Relaxed structures: P63/mmc GaS(0001) on R-3c AlF3(0001)

7 cells of GaS(0001) on 4 of AlF3(0001), with [5-4-10] along [1-210]; the film is strained by +1.3% and +1.3% in the plane and −0.5% along its normal. The learned potential PET-MAD placed the film on the substrate, for up to three pairs of terminations. DFT then relaxed up to 6 Å on each side of the interface, with the rest of the substrate held and the rest of the film rigid, and the same atoms of each slab alone.

The interface (36 Al, 108 F, 42 Ga and 42 S atoms), relaxed in r2SCAN+rVV10:
228
Lattice="-9.5902 0 0 4.7951 -8.3054 0 0 0 56" pbc="T T F"
F -2.363 -6.904 7.011
F -4.76 -2.751 7.011
F 2.723 -6.011 7.221
F 0.325 -1.858 7.221
F 1.335 -8.228 7.609
F -1.063 -4.075 7.609
Al 2.224 -7.052 8.396
Al -0.174 -2.899 8.396
Al -2.379 -6.89 8.622
Al -4.777 -2.737 8.622
F -3.902 -6.656 9.425
F -4.333 -4.217 9.413
F -6.3 -2.504 9.425
F -6.731 -0.065 9.413
F 2.954 -8.279 9.537
F 0.884 -6.622 9.508
F 0.557 -4.127 9.537
F -1.514 -2.469 9.508
F 3.282 -5.855 9.597
F -1.46 -5.789 9.57
F 0.885 -1.702 9.597
F -3.857 -1.637 9.57
Al -4.873 -5.567 10.55
Al 0.04 -5.494 10.575
Al -7.271 -1.414 10.55
Al -2.357 -1.341 10.575
F -5.273 -6.929 11.629
F -0.502 -6.91 11.592
F -3.378 -5.261 11.562
F 1.463 -5.271 11.629
F -5.736 -4.387 11.596
F -0.949 -4.408 11.614
F -7.67 -2.777 11.629
F -2.899 -2.757 11.592
F -5.776 -1.108 11.562
F -0.934 -1.119 11.629
F -3.347 -0.256 11.614
F -8.133 -0.234 11.596
Al -0.01 -8.302 12.639
Al -2.408 -4.149 12.639
Al -7.184 -4.154 12.662
Al -9.582 -0.001 12.662
F -1.441 -8.033 13.693
F 3.354 -8.033 13.693
F -3.839 -7.194 13.693
F 0.956 -7.194 13.693
F -1.913 -5.537 13.693
F 2.882 -5.537 13.693
F -3.839 -3.88 13.693
F 0.956 -3.88 13.693
F -6.236 -3.041 13.693
F -1.441 -3.041 13.693
F -4.311 -1.384 13.693
F 0.484 -1.384 13.693
Al -2.398 -6.921 14.733
Al 2.398 -6.921 14.733
Al -4.795 -2.768 14.733
Al 0 -2.768 14.733
F -0.957 -6.649 15.773
F 3.839 -6.649 15.773
F -3.354 -5.809 15.773
F 1.441 -5.809 15.773
F -5.28 -4.153 15.773
F -0.485 -4.153 15.773
F -3.354 -2.496 15.773
F 1.441 -2.496 15.773
F -5.752 -1.657 15.773
F -0.957 -1.657 15.773
F -7.677 0 15.773
F -2.882 0 15.773
Al -4.795 -5.537 16.813
Al 0 -5.537 16.813
Al -7.193 -1.384 16.813
Al -2.398 -1.384 16.813
F -4.311 -6.921 17.853
F 0.484 -6.921 17.853
F -6.236 -5.264 17.853
F -1.441 -5.264 17.853
F -3.839 -4.425 17.853
F 0.957 -4.425 17.853
F -6.708 -2.768 17.853
F -1.913 -2.768 17.853
F -8.634 -1.112 17.853
F -3.839 -1.112 17.853
F -6.236 -0.273 17.853
F -1.441 -0.273 17.853
Al -2.398 -4.153 18.893
Al 2.398 -4.153 18.893
Al -4.795 0 18.893
Al 0 0 18.893
F -3.354 -8.033 19.933
F 1.441 -8.033 19.933
F -0.957 -7.194 19.933
F 3.839 -7.194 19.933
F -2.882 -5.537 19.933
F 1.913 -5.537 19.933
F -5.752 -3.88 19.933
F -0.957 -3.88 19.933
F -3.354 -3.041 19.933
F 1.441 -3.041 19.933
F -5.28 -1.384 19.933
F -0.485 -1.384 19.933
Al -2.402 -6.92 20.959
Al 2.402 -6.927 20.992
Al -4.799 -2.766 20.961
Al 0.004 -2.765 20.992
F -1.915 -8.304 21.982
F -3.852 -6.688 22.007
F 0.937 -6.667 22.004
F -1.464 -5.779 21.971
F -4.311 -4.152 21.976
F 0.496 -4.165 22.016
F -6.261 -2.545 21.997
F -1.436 -2.493 22.045
F -3.849 -1.656 21.995
F -6.216 -5.819 22.061
F -8.614 -1.663 22.068
F -1.939 -0.007 22.06
Al -0.044 -5.57 23.029
Al -4.709 -5.507 23.052
Al -7.104 -1.367 23.059
Al -2.456 -1.431 23.096
F -0.595 -6.931 24.036
F 1.463 -5.31 24.035
F -3.28 -5.221 23.998
F -5.655 -1.123 23.981
F -0.862 -4.451 24.126
F -2.955 -2.826 24.093
F -0.954 -1.117 24.108
F -5.266 -6.852 24.167
F -5.677 -4.398 24.16
F -7.68 -2.717 24.184
F -3.349 -0.368 24.192
F -8.071 -0.26 24.153
Al 2.387 -4.192 24.944
Al -4.773 -8.3 24.969
Al 0.043 -8.122 25.218
Al -2.223 -4.075 25.227
F 1.054 -7.048 26.006
F -1.42 -2.869 26.062
F -2.65 -5.224 26.334
F -5.805 -0.463 26.314
F 2.375 -4.215 26.548
F -4.759 -8.179 26.569
S -2.881 -7.2 29.044
S 3.285 -6.025 29.046
S -0.146 -4.827 29.027
S -3.581 -3.631 29.048
S -6.99 -2.436 29.069
S -0.831 -1.279 29.083
S -4.238 -0.081 29.068
Ga 2.603 -7.992 30.118
Ga -0.829 -6.8 30.093
Ga -4.252 -5.621 30.093
Ga 1.91 -4.431 30.086
Ga -1.517 -3.257 30.101
Ga -4.935 -2.05 30.117
Ga -8.363 -0.859 30.113
Ga 2.599 -7.99 32.549
Ga -0.827 -6.804 32.536
Ga -4.252 -5.619 32.537
Ga 1.912 -4.434 32.533
Ga -1.514 -3.251 32.541
Ga -4.937 -2.06 32.549
Ga -8.362 -0.871 32.546
S -2.882 -7.202 33.591
S 3.283 -6.015 33.591
S -0.142 -4.829 33.591
S -3.567 -3.642 33.591
S -6.992 -2.456 33.591
S -0.827 -1.269 33.591
S -4.252 -0.083 33.591
S 2.602 -7.987 36.739
S -0.823 -6.801 36.739
S -4.248 -5.614 36.739
S 1.917 -4.428 36.739
S -1.508 -3.241 36.739
S -4.933 -2.055 36.739
S -8.358 -0.869 36.739
Ga -2.877 -7.196 37.793
Ga 3.288 -6.01 37.793
Ga -0.137 -4.823 37.793
Ga -3.562 -3.636 37.793
Ga -6.987 -2.45 37.793
Ga -0.822 -1.264 37.793
Ga -4.247 -0.077 37.793
Ga -2.88 -7.194 40.233
Ga 3.285 -6.008 40.233
Ga -0.14 -4.821 40.233
Ga -3.565 -3.635 40.233
Ga -6.99 -2.448 40.233
Ga -0.825 -1.262 40.233
Ga -4.25 -0.075 40.233
S 2.601 -7.985 41.289
S -0.824 -6.798 41.289
S -4.249 -5.612 41.289
S 1.916 -4.426 41.289
S -1.509 -3.239 41.289
S -4.934 -2.053 41.289
S -8.359 -0.866 41.289
S -2.876 -7.2 44.441
S 3.289 -6.013 44.441
S -0.136 -4.827 44.441
S -3.561 -3.64 44.441
S -6.986 -2.454 44.441
S -0.821 -1.267 44.441
S -4.246 -0.081 44.441
Ga 2.603 -7.99 45.497
Ga -0.822 -6.803 45.497
Ga -4.247 -5.617 45.497
Ga 1.918 -4.43 45.497
Ga -1.507 -3.244 45.497
Ga -4.932 -2.057 45.497
Ga -8.357 -0.871 45.497
Ga 2.603 -7.995 47.943
Ga -0.822 -6.809 47.943
Ga -4.247 -5.622 47.943
Ga 1.918 -4.436 47.943
Ga -1.507 -3.249 47.943
Ga -4.932 -2.063 47.943
Ga -8.357 -0.876 47.943
S -2.876 -7.204 49.004
S 3.289 -6.018 49.004
S -0.136 -4.831 49.004
S -3.561 -3.645 49.004
S -6.986 -2.458 49.004
S -0.821 -1.272 49.004
S -4.246 -0.085 49.004

The strained slab of P63/mmc GaS(0001) alone (42 Ga and 42 S atoms), relaxed in r2SCAN+rVV10:
84
Lattice="-9.5902 0 0 4.7951 -8.3054 0 0 0 33.6" pbc="T T F"
S -2.892 -7.191 6.828
S 3.273 -6.005 6.828
S -0.152 -4.819 6.828
S -3.577 -3.632 6.828
S -7.002 -2.446 6.828
S -0.837 -1.259 6.828
S -4.262 -0.073 6.828
Ga 2.588 -7.982 7.88
Ga -0.837 -6.795 7.88
Ga -4.262 -5.609 7.88
Ga 1.903 -4.423 7.88
Ga -1.522 -3.236 7.88
Ga -4.947 -2.05 7.88
Ga -8.372 -0.863 7.88
Ga 2.585 -7.982 10.319
Ga -0.84 -6.796 10.319
Ga -4.265 -5.609 10.319
Ga 1.9 -4.423 10.319
Ga -1.525 -3.236 10.319
Ga -4.95 -2.05 10.319
Ga -8.375 -0.863 10.319
S -2.895 -7.192 11.37
S 3.27 -6.005 11.37
S -0.155 -4.819 11.37
S -3.58 -3.632 11.37
S -7.005 -2.446 11.37
S -0.84 -1.259 11.37
S -4.265 -0.073 11.37
S 2.589 -7.978 14.518
S -0.836 -6.791 14.518
S -4.261 -5.604 14.518
S 1.905 -4.418 14.518
S -1.521 -3.232 14.518
S -4.946 -2.045 14.518
S -8.371 -0.859 14.518
Ga -2.89 -7.186 15.572
Ga 3.275 -6 15.572
Ga -0.15 -4.813 15.572
Ga -3.575 -3.627 15.572
Ga -7 -2.44 15.572
Ga -0.835 -1.254 15.572
Ga -4.26 -0.067 15.572
Ga -2.893 -7.184 18.012
Ga 3.272 -5.998 18.012
Ga -0.153 -4.811 18.012
Ga -3.578 -3.625 18.012
Ga -7.003 -2.438 18.012
Ga -0.838 -1.252 18.012
Ga -4.263 -0.065 18.012
S 2.588 -7.975 19.068
S -0.837 -6.789 19.068
S -4.262 -5.602 19.068
S 1.903 -4.416 19.068
S -1.522 -3.229 19.068
S -4.947 -2.043 19.068
S -8.372 -0.856 19.068
S -2.889 -7.19 22.221
S 3.276 -6.003 22.221
S -0.149 -4.817 22.221
S -3.574 -3.631 22.221
S -6.999 -2.444 22.221
S -0.834 -1.258 22.221
S -4.259 -0.071 22.221
Ga 2.591 -7.98 23.276
Ga -0.835 -6.793 23.276
Ga -4.26 -5.607 23.276
Ga 1.905 -4.42 23.276
Ga -1.52 -3.234 23.276
Ga -4.945 -2.047 23.276
Ga -8.37 -0.861 23.276
Ga 2.59 -7.985 25.722
Ga -0.835 -6.799 25.722
Ga -4.26 -5.612 25.722
Ga 1.905 -4.426 25.722
Ga -1.52 -3.239 25.722
Ga -4.945 -2.053 25.722
Ga -8.37 -0.866 25.722
S -2.889 -7.194 26.783
S 3.276 -6.008 26.783
S -0.149 -4.822 26.783
S -3.574 -3.635 26.783
S -6.999 -2.449 26.783
S -0.834 -1.262 26.783
S -4.259 -0.075 26.783

The interface (36 Al, 108 F, 42 Ga and 42 S atoms), relaxed in r2SCAN+rVV10:
228
Lattice="-9.5902 0 0 4.7951 -8.3054 0 0 0 57.6" pbc="T T F"
F 2.425 -6.735 6.891
F 0.027 -2.582 6.891
Al 2.452 -6.866 8.516
Al 0.054 -2.714 8.516
F -4.001 -6.348 9.168
F -1.356 -5.573 9.239
F -6.399 -2.195 9.168
F -3.754 -1.42 9.239
F 3.098 -8.258 9.276
F 0.938 -6.662 9.284
F -6.295 -5.58 9.318
F 0.7 -4.105 9.276
F -1.46 -2.51 9.284
F -8.692 -1.428 9.318
Al -0.079 -5.516 10.315
Al -2.476 -1.363 10.315
Al -4.809 -5.612 10.418
Al -7.207 -1.459 10.418
F -5.726 -4.38 11.348
F -8.123 -0.228 11.348
F -5.352 -6.941 11.426
F -0.512 -6.894 11.389
F 1.435 -5.284 11.364
F -3.366 -5.192 11.351
F -0.906 -4.34 11.43
F -7.749 -2.789 11.426
F -2.909 -2.741 11.389
F -0.963 -1.131 11.364
F -5.763 -1.04 11.351
F -3.304 -0.188 11.43
Al 0.009 -8.269 12.421
Al 2.387 -4.186 12.43
Al -2.388 -4.117 12.421
Al -0.01 -0.033 12.43
F 2.913 -5.56 13.448
F 0.515 -1.407 13.448
F 3.354 -8.067 13.493
F -1.442 -8.03 13.473
F -3.843 -7.209 13.457
F 0.946 -7.163 13.49
F -1.931 -5.532 13.454
F -3.839 -3.878 13.473
F 0.956 -3.914 13.493
F -6.241 -3.057 13.457
F -1.452 -3.01 13.49
F -4.329 -1.379 13.454
Al -2.398 -6.921 14.517
Al 2.398 -6.921 14.517
Al -4.795 -2.768 14.517
Al 0 -2.768 14.517
F -0.957 -6.649 15.556
F 3.839 -6.649 15.556
F -3.354 -5.809 15.556
F 1.441 -5.809 15.556
F -5.28 -4.153 15.556
F -0.485 -4.153 15.556
F -3.354 -2.496 15.556
F 1.441 -2.496 15.556
F -5.752 -1.657 15.556
F -0.957 -1.657 15.556
F -7.677 0 15.556
F -2.882 0 15.556
Al -4.795 -5.537 16.596
Al 0 -5.537 16.596
Al -7.193 -1.384 16.596
Al -2.398 -1.384 16.596
F -4.311 -6.921 17.636
F 0.484 -6.921 17.636
F -6.236 -5.264 17.636
F -1.441 -5.264 17.636
F -3.839 -4.425 17.636
F 0.957 -4.425 17.636
F -6.708 -2.768 17.636
F -1.913 -2.768 17.636
F -8.634 -1.112 17.636
F -3.839 -1.112 17.636
F -6.236 -0.273 17.636
F -1.441 -0.273 17.636
Al -2.398 -4.153 18.676
Al 2.398 -4.153 18.676
Al -4.795 0 18.676
Al 0 0 18.676
F -3.354 -8.033 19.716
F 1.441 -8.033 19.716
F -0.957 -7.194 19.716
F 3.839 -7.194 19.716
F -2.882 -5.537 19.716
F 1.913 -5.537 19.716
F -5.752 -3.88 19.716
F -0.957 -3.88 19.716
F -3.354 -3.041 19.716
F 1.441 -3.041 19.716
F -5.28 -1.384 19.716
F -0.485 -1.384 19.716
Al -2.398 -6.921 20.756
Al 2.398 -6.921 20.756
Al -4.795 -2.768 20.756
Al 0 -2.768 20.756
F 0.962 -6.684 21.819
F -3.835 -6.625 21.807
F -1.423 -5.82 21.813
F 3.337 -5.78 21.773
F 0.505 -4.171 21.779
F -4.314 -4.146 21.796
F -6.234 -2.477 21.807
F -1.445 -2.538 21.808
F -3.825 -1.663 21.809
F 0.938 -1.631 21.775
F -6.707 -0.001 21.787
F -1.885 -0.017 21.77
Al -4.826 -5.521 22.844
Al 0.032 -5.549 22.839
Al -7.225 -1.376 22.842
Al -2.362 -1.394 22.827
F -5.389 -6.927 23.801
F -7.777 -2.773 23.828
F -3.301 -0.221 23.823
F -0.534 -6.934 23.909
F 1.464 -5.278 23.894
F -3.406 -5.204 23.914
F -5.762 -4.402 23.896
F -0.909 -4.389 23.853
F -2.929 -2.76 23.918
F -5.806 -1.072 23.916
F -0.922 -1.114 23.857
F -8.148 -0.222 23.862
Al -4.712 -0.035 24.844
Al -4.776 -8.218 24.915
Al -2.323 -4.159 24.86
Al -7.181 -4.081 24.95
F 3.195 -8.207 25.895
F 0.788 -7.027 25.934
F -1.575 -2.845 25.939
F 0.534 -1.351 25.938
F -4.127 -7.118 25.988
F 2.878 -5.532 26.016
F 0.794 -4.032 25.954
F -6.513 -2.984 26.012
F -2.124 -5.202 26.123
F -4.442 -1.106 26.073
Al 2.325 -6.988 26.717
Al -0.04 -2.751 26.72
F 2.274 -7.14 28.327
F -0.037 -2.67 28.335
S 0.154 -7.879 30.772
S -3.267 -6.691 30.778
S 2.91 -5.483 30.796
S -0.525 -4.343 30.802
S -3.947 -3.129 30.766
S -7.375 -1.944 30.77
S -1.209 -0.76 30.769
Ga 2.217 -7.479 31.81
Ga -1.215 -6.311 31.84
Ga -4.624 -5.101 31.832
Ga 1.532 -3.913 31.834
Ga -1.892 -2.737 31.82
Ga -5.321 -1.55 31.823
Ga -8.747 -0.364 31.821
Ga 2.218 -7.481 34.254
Ga -1.209 -6.299 34.271
Ga -4.629 -5.108 34.267
Ga 1.532 -3.92 34.267
Ga -1.892 -2.735 34.261
Ga -5.317 -1.55 34.262
Ga -8.743 -0.363 34.261
S 0.163 -7.877 35.313
S -3.262 -6.691 35.313
S 2.903 -5.504 35.313
S -0.522 -4.318 35.313
S -3.947 -3.131 35.313
S -7.372 -1.945 35.313
S -1.207 -0.758 35.313
S 2.222 -7.477 38.462
S -1.203 -6.29 38.462
S -4.628 -5.104 38.462
S 1.537 -3.917 38.462
S -1.888 -2.731 38.462
S -5.313 -1.544 38.462
S -8.738 -0.358 38.462
Ga 0.168 -7.872 39.515
Ga -3.257 -6.685 39.515
Ga 2.908 -5.499 39.515
Ga -0.517 -4.312 39.515
Ga -3.942 -3.126 39.515
Ga -7.367 -1.939 39.515
Ga -1.202 -0.753 39.515
Ga 0.165 -7.87 41.955
Ga -3.26 -6.683 41.955
Ga 2.905 -5.497 41.955
Ga -0.52 -4.31 41.955
Ga -3.945 -3.124 41.955
Ga -7.37 -1.937 41.955
Ga -1.205 -0.751 41.955
S 2.221 -7.474 43.011
S -1.204 -6.288 43.011
S -4.629 -5.101 43.011
S 1.536 -3.915 43.011
S -1.889 -2.728 43.011
S -5.314 -1.542 43.011
S -8.739 -0.355 43.011
S 0.169 -7.876 46.164
S -3.256 -6.689 46.164
S 2.909 -5.503 46.164
S -0.516 -4.316 46.164
S -3.941 -3.13 46.164
S -7.366 -1.943 46.164
S -1.201 -0.757 46.164
Ga 2.223 -7.479 47.219
Ga -1.202 -6.293 47.219
Ga -4.627 -5.106 47.219
Ga 1.538 -3.92 47.219
Ga -1.887 -2.733 47.219
Ga -5.312 -1.547 47.219
Ga -8.737 -0.36 47.219
Ga 2.223 -7.484 49.665
Ga -1.202 -6.298 49.665
Ga -4.627 -5.111 49.665
Ga 1.538 -3.925 49.665
Ga -1.887 -2.738 49.665
Ga -5.312 -1.552 49.665
Ga -8.737 -0.365 49.665
S 0.169 -7.88 50.726
S -3.256 -6.694 50.726
S 2.909 -5.507 50.726
S -0.516 -4.321 50.726
S -3.941 -3.134 50.726
S -7.366 -1.948 50.726
S -1.201 -0.761 50.726
